Relaxed structures: amorphous Si50Zn39Ti11 oxide

A learned potential made each cell by melting and quenching, and DFT then relaxed it at 0 K.

A cell of the glass, with its volume free (O61Si19Ti4Zn15), relaxed in r2SCAN+rVV10:
99
Lattice="10.7428 0 0 0 10.7428 0 0 0 10.7428" pbc="T T T"
O 1.785 3.916 0.025
O 3.741 6.513 0.108
Zn 3.642 3.394 0.339
O 6.781 5.649 0.338
Si 6.537 9.309 0.52
O 0.731 7.008 0.56
Zn 2.552 7.805 0.839
O 7.996 9.714 0.974
Si 9.548 10.161 0.959
O 1.856 0.312 1.201
O 9.55 1.014 1.28
O 6.129 1.622 1.279
Zn 0.742 4.906 1.288
O 4.842 4.208 1.715
Si 5.993 5.346 1.712
O 5.573 9.226 1.806
O 2.877 2.613 2.115
O 9.704 5.342 2.058
O 10.202 9.279 2.145
Zn 10.104 7.332 2.172
Si 1.98 1.348 2.448
O 7.124 4.558 2.589
O 5.489 6.593 2.597
Si 9.666 1.604 2.788
Zn 6.06 2.714 2.756
O 3.035 8.109 2.829
O 1.816 5.333 2.898
O 0.513 1.794 3.015
O 8.99 3.026 3.005
Ti 4.796 8.174 3.047
Si 8.69 4.592 3.075
Zn 3.345 4.172 3.171
O 8.245 7.677 3.293
O 2.577 0.608 3.776
O 8.859 0.662 3.808
Zn 8.778 9.526 3.772
O 10.687 6.832 4.113
Si 1.05 5.653 4.306
O 6.345 2.513 4.635
O 8.581 5.231 4.576
O 4.148 3.946 4.803
O 0.315 4.266 4.756
Ti 8.729 7.042 4.831
O 6.907 9.842 4.787
Zn 2.696 7.944 4.861
O 4.745 8.362 4.947
Zn 7.437 0.98 5.106
O 0.413 10.555 5.123
Si 1.756 0.708 5.166
O 2.125 6.101 5.443
O 9.521 8.632 5.638
Si 5.29 3.287 5.666
O 1.486 2.208 5.801
Si 6.157 8.803 5.765
O 7.02 7.376 5.854
Si 0.274 3.29 6.028
O 9.652 2.431 6.191
O 1.465 8.437 6.249
Si 0.128 9.345 6.191
O 2.736 0.091 6.277
O 4.796 2.051 6.675
O 5.964 4.356 6.709
O 7.769 0.94 7.052
Zn 6.156 6.22 7.183
Zn 1.435 6.716 7.243
O 5.848 9.345 7.25
O 0.303 4.234 7.376
Ti 3.297 1.319 7.502
Si 8.852 2.018 7.575
O 10.622 9.99 7.641
Zn 6.053 0.5 7.84
O 8.16 3.327 8.213
O 2.45 2.766 8.355
Zn 9.211 4.873 8.36
O 4.711 6.952 8.362
O 4.089 0.09 8.45
O 0.096 7.267 8.52
Zn 6.181 3.668 8.559
O 2.476 5.642 8.616
O 7.602 6.065 8.609
O 9.939 1.471 8.689
Zn 4.544 8.9 8.813
Si 0.019 0.094 8.982
Ti 1.481 4.107 8.989
O 1.58 0.447 9.335
O 6.048 1.916 9.295
Si 3.95 5.908 9.392
O 4.644 4.435 9.524
O 10.49 5.056 9.812
Si 10.528 6.71 9.979
Si 7.509 6.711 10.096
O 10.171 9.977 10.22
O 6.582 8.035 10.258
O 5.887 10.382 10.251
O 3.179 9.311 10.424
Si 2.669 0.103 10.534
Si 5.524 1.2 10.628
O 9.021 7.115 10.554
O 3.85 1.289 10.678

A cell of the glass, with its volume free (O61Si19Ti4Zn15), relaxed in r2SCAN+rVV10:
99
Lattice="10.8909 0 0 0 10.8909 0 0 0 10.8909" pbc="T T T"
O 10.814 6.133 0.082
O 9.577 0.638 0.209
O 1.806 3.84 0.173
Si 4.561 7.201 0.434
O 6.32 1.335 0.472
O 7.626 9.683 0.567
Si 9.772 2.158 0.734
Ti 9.221 5.597 0.734
O 3.474 6.006 0.697
O 2.282 10.461 0.814
Zn 0.085 8.324 0.872
O 8.418 7.182 1.12
O 8.343 2.824 1.157
Zn 1.61 5.769 1.207
Si 8.15 8.659 1.679
Si 7.07 1.991 1.761
O 5.146 7.485 1.912
O 10.784 2.115 2.012
Zn 1.694 2.946 2.053
O 9.645 9.189 2.166
Zn 3.233 0.008 2.315
O 9.643 4.95 2.407
O 0.646 7.154 2.405
O 3.383 2.032 2.506
O 5.947 2.928 2.486
O 7.753 0.971 2.824
O 7.168 8.693 2.928
O 1.493 4.695 2.953
Si 5.563 8.493 3.09
O 4.786 9.903 3.059
Si 4.632 2.589 3.403
Ti 10.777 5.906 3.437
Zn 9.701 1.464 3.518
Zn 3.064 5.337 3.934
O 9.544 7.2 4.138
Ti 9.795 8.93 4.065
O 2.452 10.754 4.166
O 10.696 10.829 4.213
O 4.184 3.875 4.293
O 2.824 7.132 4.371
O 5.153 1.476 4.504
O 5.408 7.779 4.533
Zn 7.136 1.234 4.67
Zn 4.273 10.676 4.826
O 8.727 2.322 4.947
O 0.757 8.73 4.984
O 8.477 9.646 5.012
Si 1.142 10.408 4.989
O 0.616 6.033 5.335
Si 1.593 7.338 5.347
Si 5.245 8.137 6.094
O 0.061 3.014 6.203
O 6.888 0.177 6.322
Zn 4.12 3.494 6.267
O 4.255 9.439 6.298
Si 9.384 2.576 6.429
Si 7.748 9.691 6.463
O 2.888 4.965 6.604
O 1.319 10.7 6.568
O 6.693 8.486 6.674
O 5.932 3.076 6.801
Zn 0.828 4.629 6.764
O 2.172 7.551 6.899
O 3.53 1.699 7.045
O 4.696 6.888 6.956
Zn 5.478 1.147 7.095
O 8.48 3.732 7.177
O 9.467 1.247 7.329
Si 3.256 6.335 7.403
Zn 2.651 9.534 7.428
O 8.893 9.362 7.528
Zn 0.433 1.223 7.565
Si 7.008 3.691 7.857
O 10.472 7.322 8.159
O 6.544 5.187 8.286
Si 9.255 8.209 8.61
O 0.785 4.615 8.705
Ti 3.349 1.535 8.84
O 5.165 0.747 9.03
O 2.975 6.24 8.967
O 7.9 7.401 9.033
O 1.415 2.026 9.067
O 2.749 10.36 9.129
O 6.984 2.708 9.161
Zn 0.939 6.636 9.279
O 7.658 0.198 9.352
O 3.929 3.059 9.431
Si 7.036 6.126 9.522
Si 6.512 1.285 9.754
Si 0.863 3.424 9.778
O 9.624 9.192 9.927
Zn 3.484 4.714 10.133
O 5.714 6.61 10.342
O 10.293 3.131 10.446
O 7.956 5.129 10.415
O 1.41 8.345 10.4
Si 8.642 10.404 10.415
Si 2.606 9.452 10.509
O 3.99 8.586 10.712

A cell of the glass, with its volume free (O61Si19Ti4Zn15), relaxed in r2SCAN+rVV10:
99
Lattice="10.9473 0 0 0 10.9473 0 0 0 10.9473" pbc="T T T"
O 1.591 3.056 0.257
O 4.808 4.336 0.343
Zn 6.806 3.985 0.433
O 10.682 6.096 0.386
O 7.999 5.666 0.477
O 2.247 0.345 0.679
Si 4.406 5.822 0.831
Zn 2.812 9.481 0.798
Si 9.858 1.101 0.944
O 2.806 6.04 1.038
O 9.551 10.461 1.007
O 6.48 8.808 1.162
Si 9.419 5.576 1.263
O 1.085 8.527 1.274
Ti 1.795 1.847 1.575
O 8.507 1.777 1.559
O 9.641 4.017 1.604
O 0.08 1.447 2.04
Ti 2.037 7.268 2.119
Zn 7.928 10.063 2.092
O 5.165 6.117 2.275
Zn 10.815 9.648 2.304
O 7.09 3.788 2.385
Si 8.559 3.126 2.459
O 3.395 8.516 2.496
O 9.384 6.349 2.662
Zn 5.394 8.036 2.655
O 2.783 2.492 2.944
O 9.212 8.886 3.151
O 6.918 0.144 3.274
Zn 5.714 4.617 3.451
O 4.264 0.517 3.611
O 1.493 6.709 3.732
O 1.065 10.465 3.728
Si 9.109 7.439 3.816
Zn 2.936 9.909 3.851
O 9.102 3.065 3.964
Si 3.691 2.021 4.206
Si 5.687 10.758 4.179
O 5.359 9.139 4.267
O 4.833 3.167 4.45
O 7.61 7.168 4.408
O 0.414 1.968 4.739
O 0.266 4.631 4.664
Si 0.324 0.363 4.91
Si 10.403 3.252 4.909
Si 0.584 6.19 4.971
O 10.197 7.124 4.99
O 9.737 10.883 5.17
O 5.749 5.544 5.274
O 2.912 1.696 5.543
O 5.634 0.433 5.691
O 3.049 9.413 5.708
Si 6.944 6.54 5.754
Zn 4.666 8.429 6.042
Zn 4.933 4.031 6.214
O 1.418 6.39 6.339
O 9.858 3.342 6.41
O 0.871 10.816 6.427
O 7.402 2.212 6.606
O 8.052 5.719 6.593
O 6.372 7.747 6.72
Si 6.663 0.782 6.874
O 7.696 10.487 6.882
Si 2.205 9.995 6.977
Ti 9.62 10.618 7.036
Zn 2.89 1.994 7.395
Si 8.788 2.651 7.391
O 3.752 7.144 7.426
Si 2.119 7.147 7.602
O 1.625 8.687 7.746
O 4.088 3.532 7.764
O 9.568 9.081 7.841
Zn 7.665 8.787 7.926
O 3.121 10.896 7.919
O 9.441 1.285 7.961
Si 8.143 5.404 8.195
O 5.931 0.821 8.299
O 8.401 3.833 8.413
Zn 5.138 6.956 8.709
O 9.434 6.236 8.762
O 1.614 1.856 8.875
O 6.774 5.879 8.905
O 1.628 6.406 8.955
O 0.073 4 9.306
O 6.541 8.621 9.503
Zn 4.477 3.552 9.587
Ti 0.037 5.759 9.565
Zn 2.968 0.471 9.764
Si 5.944 1.329 9.859
Si 0.665 2.615 9.912
O 6.74 2.689 10.045
O 4.394 1.671 10.201
O 10.387 1.683 10.478
O 4.267 9.625 10.558
O 6.525 0.067 10.723
O 4.953 6.87 10.676
Zn 6.976 7.035 10.682
Si 5.862 9.526 10.729

A cell of the glass, with its volume free (O62Si19Ti5Zn14), relaxed in r2SCAN+rVV10:
100
Lattice="11.17 0 0 0 11.17 0 0 0 11.17" pbc="T T T"
O 7.539 5.914 0.146
O 3.463 10.091 0.138
Si 3.858 0.501 0.245
O 5.495 0.637 0.34
O 0.439 4.264 0.302
O 4.774 5.019 0.274
Si 7.076 7.4 0.416
O 5.444 7.607 0.586
O 10.925 8.36 0.72
O 2.413 7.714 0.81
Ti 4.034 8.592 1.159
O 3.288 1.311 1.528
Si 0.987 7.679 1.587
O 7.767 0.309 1.697
Si 6.169 0.121 1.754
Si 1.076 4.663 1.751
O 2.67 4.693 1.752
Si 4.274 4.851 1.849
O 7.77 7.944 1.846
Zn 9.414 8.85 1.858
O 5.708 9.767 1.903
O 0.551 6.178 2.048
O 4.853 3.389 2.251
O 9.682 1.969 2.508
Si 4.222 1.984 2.724
O 0.669 3.485 2.742
O 9.927 10.46 2.75
Si 8.91 0.583 2.811
O 5.502 1.003 2.944
O 4.686 5.996 2.887
O 3.677 8.722 2.942
O 1.074 8.556 2.967
Zn 6.372 8.414 3.135
Si 10.75 2.641 3.572
Si 2.384 9.013 3.877
O 3.34 2.157 4.036
Zn 0.173 10.726 4.103
O 8.216 0.613 4.27
O 2.146 10.542 4.287
O 10.005 3.863 4.382
O 0.113 1.469 4.516
Zn 4.463 6.542 4.683
O 5.791 8 4.823
O 2.516 8.017 5.174
Si 3.457 2.503 5.617
O 8.318 9.134 5.559
Ti 7.852 10.808 5.753
Si 9.565 4.115 5.882
O 0.234 9.695 5.876
O 6.051 10.589 5.887
O 5.03 2.8 6.015
O 2.452 3.683 6
O 8.308 5.108 5.996
Zn 1.634 0.054 6.262
O 3.225 1.131 6.518
O 4.428 5.884 6.514
Ti 6.213 8.628 6.536
O 9.228 2.69 6.551
Zn 5.191 0.881 6.75
Ti 1.518 8.382 6.746
O 10.793 4.758 6.832
Zn 9.836 9.147 6.913
O 9.139 0.153 7.033
O 6.927 7.049 7.095
O 11.016 7.429 7.125
Zn 1.191 3.262 7.238
Zn 5.215 4.232 7.256
O 0.369 1.397 7.351
Si 9.921 1.503 7.387
Si 7.75 5.742 7.406
O 4.615 8.416 7.38
Si 3.989 6.946 7.684
O 2.373 7.06 7.72
O 2.086 9.799 7.732
Si 10.606 6.063 7.876
O 7.19 9.551 7.97
O 6.917 4.622 8.219
O 6.349 1.297 8.273
O 9.053 6.12 8.293
O 9.621 9.172 8.923
O 9.55 1.845 8.968
O 4.442 3.842 9.081
O 4.538 6.428 9.139
O 1.011 3.246 9.16
O 0.203 5.761 9.243
Si 8.047 9.474 9.318
Ti 7.737 1.406 9.435
Zn 2.468 10.615 9.364
Zn 0.356 1.52 9.617
Zn 5.133 2.159 9.6
O 3.492 1.082 9.946
Si 1.027 4.614 10.018
Si 4.061 5.131 9.994
O 8.019 10.918 10.106
Zn 7.116 4.549 10.208
O 2.484 5.225 10.196
Zn 10.892 9.499 10.307
O 0.793 11.023 10.262
O 7.577 8.397 10.413
O 7.029 2.668 10.479

A cell of the glass, with its volume free (O61Si19Ti4Zn15), relaxed in r2SCAN+rVV10:
99
Lattice="10.7726 0 0 0 10.7726 0 0 0 10.7726" pbc="T T T"
O 10.766 1.112 0.054
O 3.107 5.868 0.079
O 7.527 6.892 0.139
Ti 9.306 7.478 0.143
Si 6.119 7.566 0.418
O 2.361 2.102 0.604
O 4.74 0.827 0.721
Si 3.951 2.278 0.86
O 6.236 9.108 1.005
Zn 10.292 10.259 1.049
O 7.078 4.242 1.129
Zn 3.512 9.969 1.136
O 8.386 0.159 1.348
O 10.472 6.837 1.289
O 5.239 6.698 1.442
Si 3.625 6.54 1.459
O 2.951 8.009 1.661
Si 7.483 9.671 1.908
O 8.564 8.474 2.031
Zn 1.096 7.808 2.235
O 4.144 2.96 2.311
O 0.744 9.778 2.442
Si 7.155 4.251 2.734
O 3.308 5.49 2.654
O 3.188 10.673 2.942
Zn 8.457 1.147 3.006
Zn 9.18 6.961 3.118
O 7.417 2.732 3.289
Si 4.188 4.265 3.273
O 8.355 5.188 3.311
O 6.838 10.311 3.282
O 5.75 4.709 3.397
Si 1.649 10.649 3.484
O 1.043 1.36 3.712
O 0.355 6.902 3.806
Zn 4.826 10.605 3.898
O 9.363 1.043 4.649
O 3.659 3.87 4.743
O 8.172 7.757 4.799
O 5.061 8.825 4.806
Si 0.001 1.779 4.919
Zn 9.01 4.344 4.921
Zn 7.004 9.245 4.922
O 1.621 9.93 4.931
O 10.631 3.399 4.974
Zn 6.776 2.234 5.075
O 5.37 1.07 5.274
Si 0.534 6.587 5.357
O 4.08 6.385 5.528
O 1.571 5.5 5.913
O 9.794 6.095 5.878
Si 4.449 7.881 5.961
O 7.703 3.501 6.095
Si 8.575 7.168 6.242
O 0.652 7.923 6.241
Ti 3.425 4.83 6.275
Si 1.648 9.192 6.343
O 0.713 1.436 6.363
O 3.14 8.616 6.577
O 6.926 10.194 6.631
Zn 0.506 3.998 6.775
O 7.496 6.191 6.929
O 3.281 0.796 6.955
Ti 5.128 0.52 7.057
O 2.365 3.317 7.059
O 5.172 4.349 7.094
O 5.485 7.804 7.222
O 8.942 8.46 7.202
Si 2.027 1.738 7.291
Ti 6.941 4.534 7.362
O 1.184 9.834 7.744
Si 8.058 9.778 7.744
O 9.827 4.222 7.954
O 5.831 1.673 8.111
O 9.013 0.158 8.205
O 3.311 5.581 8.302
O 4.631 9.905 8.525
Zn 0.034 8.442 8.648
Si 5.622 8.62 8.602
O 1.615 1.66 8.852
O 7.129 9.126 8.94
Zn 2.746 9.389 8.918
Zn 4.603 4.388 9.094
O 6.883 4.486 9.248
O 9.786 6.671 9.208
Si 10.186 5.079 9.261
O 1.841 7.644 9.251
O 1.018 5.073 9.519
Si 2.284 6.106 9.456
Zn 9.21 1.17 9.726
O 5.184 7.687 9.851
Zn 5.937 1.522 10.038
O 7.746 2.257 10.304
O 9.911 9.075 10.329
Si 1.548 1.126 10.365
O 4.673 3.116 10.439
Si 7.768 3.877 10.491
O 9.297 4.436 10.486
O 2.227 10.41 10.505

A cell of the glass, with its volume free (O61Si19Ti4Zn15), relaxed in r2SCAN+rVV10:
99
Lattice="10.9047 0 0 0 10.9047 0 0 0 10.9047" pbc="T T T"
O 4.223 9.347 0.148
O 6.929 9.561 0.065
Zn 3.37 7.669 0.179
O 10.077 5.969 0.332
O 1.123 10.355 0.269
O 5.612 3.755 0.439
O 4.624 6.155 0.434
Zn 6.469 6.628 0.519
Si 4.24 4.58 0.573
O 1.909 6.415 0.759
O 9.142 3.552 0.925
Si 7.664 10.797 0.857
O 6.538 1.058 1.062
O 0.108 8.249 1.348
Si 10.071 4.707 1.461
O 0.736 4.275 1.648
Si 0.845 9.677 1.699
O 2.979 1.224 1.808
O 3.306 4.362 1.89
Si 1.942 5.32 1.962
Zn 9.255 7.358 1.992
O 7.293 7.011 2.134
O 8.141 10.274 2.315
O 2.284 9.589 2.484
O 10.747 10.526 2.645
Zn 5.871 1.584 2.82
O 9.65 5.549 2.776
Si 3.122 0.023 2.91
O 4.726 10.622 3.14
Zn 2.82 2.661 3.192
O 2.091 6.097 3.339
Si 9.38 10.012 3.355
O 5.786 5.271 3.524
Si 6.665 6.645 3.616
O 9.391 8.446 3.637
O 4.707 2.85 3.766
O 7.354 1.8 3.926
O 5.69 7.866 4.075
O 1.618 3.647 4.234
O 2.56 0.71 4.303
Zn 9.679 6.598 4.46
Si 5.179 4.166 4.571
Ti 5.277 9.557 4.593
O 7.816 6.398 4.728
O 9.186 10.895 4.728
Ti 1.913 5.165 4.95
O 0.513 6.942 4.999
Si 7.742 0.796 5.068
O 3.86 4.905 5.331
O 6.661 10.479 5.268
O 3.794 9.652 5.556
O 1.014 9.604 5.699
O 6.221 3.969 5.839
Ti 2.359 10.791 6.014
Si 0.699 8.068 6.111
Zn 7.652 5.24 6.254
O 8.186 1.493 6.473
O 0.877 4.868 6.482
Zn 9.96 0.648 6.657
O 0.875 1.288 6.792
Zn 4.824 5.433 6.943
O 1.976 7.523 6.977
O 10.254 8.083 7.013
O 5.012 1.447 7.14
Zn 6.639 2.359 7.316
O 9.181 5.22 7.303
O 6.36 6.459 7.299
Si 10.668 4.809 7.635
O 2.981 10.835 7.758
O 2.473 3.033 7.991
Si 1.064 2.22 8.135
O 3.132 5.6 8.207
O 9.753 10.387 8.207
Si 4.369 0.591 8.306
O 10.723 3.294 8.261
Si 1.915 6.674 8.336
O 7.989 8.297 8.263
Si 9.525 8.787 8.274
O 5.017 4.031 8.403
Si 6.889 7.185 8.628
O 0.506 5.889 8.741
Si 3.445 4.04 8.762
O 5.484 10.429 8.885
O 7.22 2.565 9.265
O 5.662 7.909 9.428
O 0.991 1.407 9.524
Zn 6.618 4.347 9.595
O 2.004 7.683 9.585
O 4.013 1.405 9.716
O 10.192 8.342 9.688
O 7.356 6.085 9.77
Zn 10.589 10.88 9.953
Si 5.523 9.39 10.122
O 3.168 4.083 10.339
Zn 5.683 1.949 10.489
Zn 8.671 2.379 10.513
Ti 0.361 7.199 10.659
Zn 2.464 0.871 10.792
O 8.915 0.481 10.9
